Relaxed structures: P63/mmc MgMoN2(0001) on Cm ScAl3N4(010) [wurtzite (11-20)]

8 cells of MgMoN2(0001) on 1 of ScAl3N4(010), with [1-210] along [001]; the film is strained by +0.4% and −3.8% in the plane and +0.8% along its normal. The learned potential PET-MAD placed the film on the substrate, for up to three pairs of terminations. DFT then relaxed up to 6 Å on each side of the interface, with the rest of the substrate held and the rest of the film rigid, and the same atoms of each slab alone.

The interface (36 Al, 40 Mg, 40 Mo, 128 N and 12 Sc atoms), relaxed in r2SCAN+rVV10:
256
Lattice="5.592 0 0 0.0003 10.1111 0 0 0 60.48" pbc="T T F"
Sc 2.716 4.989 7.387
N 4.553 9.406 7.468
N 4.642 4.471 7.671
N 2.779 6.927 7.748
Al 3.014 0.13 7.837
N 2.858 1.934 7.753
Al 4.407 7.66 7.872
Al 4.484 2.709 7.964
N 1.727 4.414 9.082
Sc 0.026 10.06 9.063
Al 1.829 2.548 9.208
Al 5.574 5.096 9.16
N 0.002 7.06 9.215
Al 1.869 7.601 9.203
N 2.005 9.515 9.201
N 0.006 2.033 9.259
Sc 2.772 5.04 10.739
N 4.581 9.48 10.74
Al 2.841 0.035 10.807
N 2.82 2.008 10.812
Al 4.686 2.615 10.849
N 4.776 4.523 10.804
N 2.784 7.117 10.827
Al 4.636 7.603 10.833
N 0.002 2.079 12.393
Al 1.863 2.544 12.393
N 1.758 4.414 12.393
Al 0.037 5.108 12.393
N 0.039 7.068 12.393
Al 1.907 7.681 12.393
N 1.998 9.583 12.393
Sc 0.002 10.11 12.393
Al 2.833 0.052 13.994
N 2.835 2.012 13.994
Al 4.702 2.625 13.994
N 4.794 4.527 13.994
Sc 2.797 5.054 13.994
N 2.798 7.134 13.994
Al 4.659 7.6 13.994
N 4.554 9.47 13.994
N 0.002 2.079 15.595
Al 1.863 2.544 15.595
N 1.758 4.414 15.595
Al 0.037 5.108 15.595
N 0.039 7.068 15.595
Al 1.907 7.681 15.595
N 1.998 9.583 15.595
Sc 0.002 10.11 15.595
Al 2.833 0.052 17.196
N 2.835 2.012 17.196
Al 4.702 2.625 17.196
N 4.794 4.527 17.196
Sc 2.797 5.054 17.196
N 2.798 7.134 17.196
Al 4.659 7.6 17.196
N 4.554 9.47 17.196
N 0.002 2.079 18.796
Al 1.863 2.544 18.796
N 1.758 4.414 18.796
Al 0.037 5.108 18.796
N 0.039 7.068 18.796
Al 1.907 7.681 18.796
N 1.998 9.583 18.796
Sc 0.002 10.11 18.796
Al 2.829 0.041 20.407
N 2.833 2.012 20.36
Al 4.698 2.605 20.377
N 4.789 4.515 20.375
Sc 2.797 5.039 20.427
N 2.799 7.117 20.385
Al 4.652 7.625 20.392
N 4.576 9.502 20.46
Al 1.824 2.543 21.876
N 5.585 2.022 21.953
Al 0.019 5.116 21.967
N 0.001 7.093 21.987
Al 1.876 7.662 21.953
N 1.968 9.553 21.982
N 1.76 4.423 22.069
Sc 5.553 10.054 22.18
N 2.799 1.929 23.436
Al 4.61 2.555 23.515
N 4.721 4.443 23.468
N 2.765 7.131 23.587
Al 4.607 7.63 23.625
Al 2.756 10.106 23.622
Sc 2.781 5.057 23.754
N 4.483 9.483 23.881
Al 1.575 2.515 24.632
Al 1.653 7.805 24.929
N 5.507 1.96 25.049
N 0.073 6.92 25.003
Al 5.573 5.033 25.051
N 1.684 9.621 25.102
N 1.662 4.196 25.298
Sc 5.294 0.071 25.791
Mg 3.113 4.396 26.821
Mg 0.423 2.836 26.946
Mg 4.827 6.884 26.875
Mg 2.199 10.025 26.994
N 0.585 0.925 27.956
N 3.409 0.932 28.107
N 1.967 8.445 28.142
N 4.739 8.515 28.083
N 1.939 3.45 28.189
N 4.676 3.501 28.187
N 0.528 5.95 28.202
N 3.368 5.964 28.174
Mo 4.746 1.76 29.349
Mo 0.557 9.338 29.335
Mo 1.969 1.766 29.365
Mo 0.531 4.312 29.428
Mo 1.946 6.816 29.372
Mo 3.368 9.335 29.387
Mo 3.337 4.292 29.463
Mo 4.746 6.814 29.454
N 0.561 0.913 30.634
N 3.36 0.922 30.668
N 1.937 3.431 30.719
N 4.742 3.433 30.721
N 0.558 5.982 30.727
N 3.332 5.983 30.733
N 1.948 8.507 30.672
N 4.765 8.522 30.688
Mg 1.952 0.07 31.999
Mg 4.755 0.073 32.005
Mg 0.55 2.588 32.018
Mg 3.347 2.591 32.027
Mg 1.947 5.124 32.04
Mg 4.745 5.125 32.042
Mg 0.56 7.66 32.024
Mg 3.348 7.659 32.022
N 1.952 1.751 33.383
N 4.748 1.751 33.383
N 0.554 4.279 33.383
N 3.35 4.279 33.383
N 1.952 6.806 33.383
N 4.748 6.806 33.383
N 0.554 9.334 33.383
N 3.35 9.334 33.383
Mo 0.554 0.911 34.684
Mo 3.35 0.911 34.684
Mo 1.952 3.438 34.684
Mo 4.748 3.438 34.684
Mo 0.554 5.966 34.684
Mo 3.35 5.966 34.684
Mo 1.952 8.494 34.684
Mo 4.748 8.494 34.684
N 1.952 1.75 35.984
N 4.748 1.75 35.984
N 0.554 4.278 35.984
N 3.35 4.278 35.984
N 1.952 6.806 35.984
N 4.748 6.806 35.984
N 0.554 9.333 35.984
N 3.35 9.333 35.984
Mg 1.952 0.072 37.331
Mg 4.748 0.072 37.331
Mg 0.554 2.599 37.331
Mg 3.35 2.599 37.331
Mg 1.952 5.127 37.331
Mg 4.748 5.127 37.331
Mg 0.554 7.655 37.331
Mg 3.35 7.655 37.331
N 0.554 0.921 38.679
N 3.35 0.921 38.679
N 1.952 3.449 38.679
N 4.748 3.449 38.679
N 0.554 5.976 38.679
N 3.35 5.976 38.679
N 1.952 8.504 38.679
N 4.748 8.504 38.679
Mo 1.952 1.761 39.979
Mo 4.747 1.761 39.979
Mo 0.554 4.289 39.979
Mo 3.35 4.289 39.979
Mo 1.952 6.817 39.979
Mo 4.748 6.817 39.979
Mo 0.554 9.344 39.979
Mo 3.35 9.344 39.979
N 0.554 0.922 41.279
N 3.35 0.922 41.279
N 1.952 3.45 41.279
N 4.748 3.45 41.279
N 0.554 5.977 41.279
N 3.35 5.977 41.279
N 1.952 8.505 41.279
N 4.748 8.505 41.279
Mg 1.952 0.072 42.626
Mg 4.748 0.072 42.626
Mg 0.554 2.6 42.626
Mg 3.35 2.6 42.626
Mg 1.952 5.128 42.626
Mg 4.748 5.128 42.626
Mg 0.554 7.656 42.626
Mg 3.35 7.656 42.626
N 1.952 1.751 43.973
N 4.748 1.751 43.973
N 0.554 4.279 43.973
N 3.35 4.279 43.973
N 1.952 6.806 43.973
N 4.748 6.806 43.973
N 0.554 9.334 43.973
N 3.35 9.334 43.973
Mo 0.554 0.911 45.274
Mo 3.35 0.911 45.274
Mo 1.952 3.438 45.274
Mo 4.748 3.438 45.274
Mo 0.554 5.966 45.274
Mo 3.35 5.966 45.274
Mo 1.952 8.494 45.274
Mo 4.748 8.494 45.274
N 1.952 1.75 46.574
N 4.748 1.75 46.574
N 0.554 4.278 46.574
N 3.35 4.278 46.574
N 1.952 6.806 46.574
N 4.748 6.806 46.574
N 0.554 9.333 46.574
N 3.35 9.333 46.574
Mg 1.956 0.072 47.926
Mg 4.746 0.068 47.93
Mg 0.558 2.599 47.926
Mg 3.348 2.596 47.93
Mg 1.95 5.124 47.93
Mg 4.752 5.127 47.926
Mg 0.552 7.652 47.93
Mg 3.354 7.655 47.926
N 0.564 0.929 49.238
N 4.758 3.457 49.238
N 3.36 5.984 49.238
N 1.962 8.512 49.238
N 3.343 0.917 49.273
N 1.945 3.445 49.273
N 0.547 5.972 49.273
N 4.741 8.5 49.273
Mo 4.758 1.776 50.529
Mo 3.36 4.303 50.529
Mo 1.962 6.831 50.529
Mo 0.564 9.359 50.529
Mo 1.941 1.758 50.584
Mo 0.543 4.286 50.584
Mo 4.737 6.814 50.584
Mo 3.339 9.341 50.584
N 0.545 0.918 51.778
N 3.362 0.926 51.838
N 4.74 3.446 51.778
N 1.964 3.454 51.838
N 0.566 5.982 51.838
N 3.342 5.974 51.778
N 1.944 8.502 51.778
N 4.76 8.51 51.838
Mg 4.778 0.067 53.038
Mg 3.38 2.594 53.038
Mg 1.982 5.122 53.038
Mg 0.584 7.65 53.038

The strained slab of P63/mmc MgMoN2(0001) alone (40 Mg, 40 Mo and 80 N atoms), relaxed in r2SCAN+rVV10:
160
Lattice="5.592 0 0 0.0003 10.1111 0 0 0 40.32" pbc="T T F"
Mg 3.294 4.322 7.09
Mg 4.89 6.941 7.137
Mg 0.519 2.64 7.221
Mg 2.06 10.085 7.241
N 0.607 0.93 8.36
N 3.367 0.91 8.434
N 1.968 3.457 8.408
N 4.734 3.47 8.401
N 0.554 5.988 8.444
N 3.416 5.97 8.403
N 1.978 8.493 8.415
N 4.768 8.471 8.451
Mo 4.757 1.751 9.632
Mo 1.976 6.824 9.619
Mo 0.571 9.339 9.643
Mo 1.986 1.773 9.668
Mo 0.566 4.318 9.656
Mo 3.37 4.292 9.703
Mo 4.772 6.814 9.729
Mo 3.383 9.335 9.666
N 0.573 0.924 10.943
N 3.377 0.926 10.963
N 4.771 3.443 10.964
N 1.964 3.455 10.972
N 0.593 5.975 10.976
N 3.357 5.97 10.982
N 1.972 8.5 10.951
N 4.778 8.512 10.986
Mg 1.972 0.07 12.288
Mg 4.773 0.073 12.295
Mg 0.574 2.595 12.293
Mg 3.372 2.598 12.302
Mg 1.972 5.127 12.308
Mg 4.771 5.126 12.309
Mg 0.583 7.657 12.302
Mg 3.368 7.656 12.3
N 1.974 1.751 13.654
N 4.77 1.751 13.654
N 0.576 4.279 13.654
N 3.372 4.279 13.654
N 1.974 6.807 13.654
N 4.77 6.807 13.654
N 0.576 9.335 13.654
N 3.372 9.335 13.654
Mo 0.576 0.911 14.955
Mo 3.372 0.911 14.955
Mo 1.974 3.439 14.955
Mo 4.77 3.439 14.955
Mo 0.576 5.966 14.955
Mo 3.372 5.966 14.955
Mo 1.974 8.494 14.955
Mo 4.77 8.494 14.955
N 1.974 1.75 16.255
N 4.77 1.75 16.255
N 0.576 4.278 16.255
N 3.372 4.278 16.255
N 1.974 6.806 16.255
N 4.77 6.806 16.255
N 0.576 9.334 16.255
N 3.372 9.334 16.255
Mg 1.974 0.072 17.602
Mg 4.77 0.072 17.602
Mg 0.576 2.6 17.602
Mg 3.372 2.6 17.602
Mg 1.974 5.128 17.602
Mg 4.77 5.128 17.602
Mg 0.576 7.655 17.602
Mg 3.372 7.655 17.602
N 0.576 0.921 18.95
N 3.372 0.921 18.95
N 1.974 3.449 18.95
N 4.77 3.449 18.95
N 0.576 5.977 18.95
N 3.372 5.977 18.95
N 1.974 8.505 18.95
N 4.77 8.505 18.95
Mo 1.973 1.761 20.25
Mo 4.769 1.761 20.25
Mo 0.576 4.289 20.25
Mo 3.372 4.289 20.25
Mo 1.974 6.817 20.25
Mo 4.77 6.817 20.25
Mo 0.576 9.345 20.25
Mo 3.372 9.345 20.25
N 0.576 0.922 21.55
N 3.372 0.922 21.55
N 1.974 3.45 21.55
N 4.77 3.45 21.55
N 0.576 5.978 21.55
N 3.372 5.978 21.55
N 1.974 8.506 21.55
N 4.77 8.506 21.55
Mg 1.974 0.073 22.897
Mg 4.77 0.073 22.897
Mg 0.576 2.601 22.897
Mg 3.372 2.601 22.897
Mg 1.974 5.128 22.897
Mg 4.77 5.128 22.897
Mg 0.576 7.656 22.897
Mg 3.372 7.656 22.897
N 1.974 1.751 24.244
N 4.77 1.751 24.244
N 0.576 4.279 24.244
N 3.372 4.279 24.244
N 1.974 6.807 24.244
N 4.77 6.807 24.244
N 0.576 9.335 24.244
N 3.372 9.335 24.244
Mo 0.576 0.911 25.545
Mo 3.372 0.911 25.545
Mo 1.974 3.439 25.545
Mo 4.77 3.439 25.545
Mo 0.576 5.966 25.545
Mo 3.372 5.966 25.545
Mo 1.974 8.494 25.545
Mo 4.77 8.494 25.545
N 1.974 1.75 26.845
N 4.77 1.75 26.845
N 0.576 4.278 26.845
N 3.372 4.278 26.845
N 1.974 6.806 26.845
N 4.77 6.806 26.845
N 0.576 9.334 26.845
N 3.372 9.334 26.845
Mg 1.978 0.072 28.197
Mg 4.768 0.069 28.201
Mg 0.58 2.6 28.197
Mg 3.37 2.597 28.201
Mg 1.972 5.124 28.201
Mg 4.774 5.128 28.197
Mg 0.574 7.652 28.201
Mg 3.376 7.655 28.197
N 0.586 0.929 29.509
N 3.365 0.917 29.544
N 1.967 3.445 29.544
N 4.78 3.457 29.509
N 0.569 5.973 29.544
N 3.382 5.985 29.509
N 1.984 8.513 29.509
N 4.763 8.501 29.544
Mo 4.78 1.776 30.8
Mo 3.382 4.304 30.8
Mo 1.984 6.831 30.8
Mo 0.587 9.359 30.8
Mo 1.963 1.758 30.855
Mo 0.565 4.286 30.855
Mo 4.759 6.814 30.855
Mo 3.361 9.342 30.855
N 0.568 0.919 32.049
N 4.762 3.446 32.049
N 3.364 5.974 32.049
N 1.966 8.502 32.049
N 3.384 0.927 32.109
N 1.986 3.454 32.109
N 0.588 5.982 32.109
N 4.782 8.51 32.109
Mg 4.8 0.067 33.309
Mg 3.402 2.595 33.309
Mg 2.004 5.122 33.309
Mg 0.606 7.65 33.309
